Relaxed surfaces of TiSb2K2S6 (P-3)

Miller indices refer to the conventional cell with roughly a = 6.7 Å, c = 7.3 Å. A slab's termination, or an adsorbate's site, needn't be the most stable one. Unless it was free, the lattice is the bulk crystal's, which may come from another functional.

A (0001) slab (4 K, 12 S, 4 Sb and 2 Ti atoms), relaxed in r2SCAN+rVV10:
22
Lattice="6.723 0 0 -3.3615 5.8223 0 0 0 29.2675" pbc="T T F"
K 0 3.882 8.006
S 1.899 0.394 9.522
S 5.432 1.447 9.522
S 2.753 3.981 9.522
Sb 3.361 1.941 10.773
Ti 0 0 11.021
Sb 0 3.882 11.286
S 0.623 1.849 12.532
S -2.071 4.358 12.532
S 1.448 5.437 12.532
K 3.361 1.941 14.238
K 0 3.882 15.03
S 1.913 0.385 16.735
S 5.433 1.464 16.735
S 2.738 3.973 16.735
Sb 3.361 1.941 17.982
Ti 0 0 18.247
Sb 0 3.882 18.495
S 0.608 1.842 19.745
S -2.071 4.375 19.745
S 1.463 5.428 19.745
K 3.361 1.941 21.261

A (0001) slab with H added as an adsorbate (1 H, 4 K, 12 S, 4 Sb and 2 Ti atoms, net moment 1 μB), relaxed in r2SCAN+rVV10 with the first 11 atoms held:
23
Lattice="6.723 0 0 -3.3615 5.8223 0 0 0 29.2675" pbc="T T F"
K 0 3.882 6.756
S 1.899 0.394 8.272
S 5.432 1.447 8.272
S 2.753 3.981 8.272
Sb 3.361 1.941 9.523
Ti 0 0 9.771
Sb 0 3.882 10.036
S 0.623 1.849 11.282
S -2.071 4.358 11.282
S 1.448 5.437 11.282
K 3.361 1.941 12.988
K -0.009 3.882 13.765
S 2.74 3.992 15.41
S 1.954 0.379 15.539
S 5.43 1.542 15.537
Sb 3.351 2.043 16.704
Ti 6.687 0.017 17.034
Sb -0.06 4.135 17.243
S 0.54 1.949 18.646
S -2.063 4.438 18.603
S 1.43 5.515 18.592
H -0.588 2.07 19.373
K 3.255 2.016 20.043
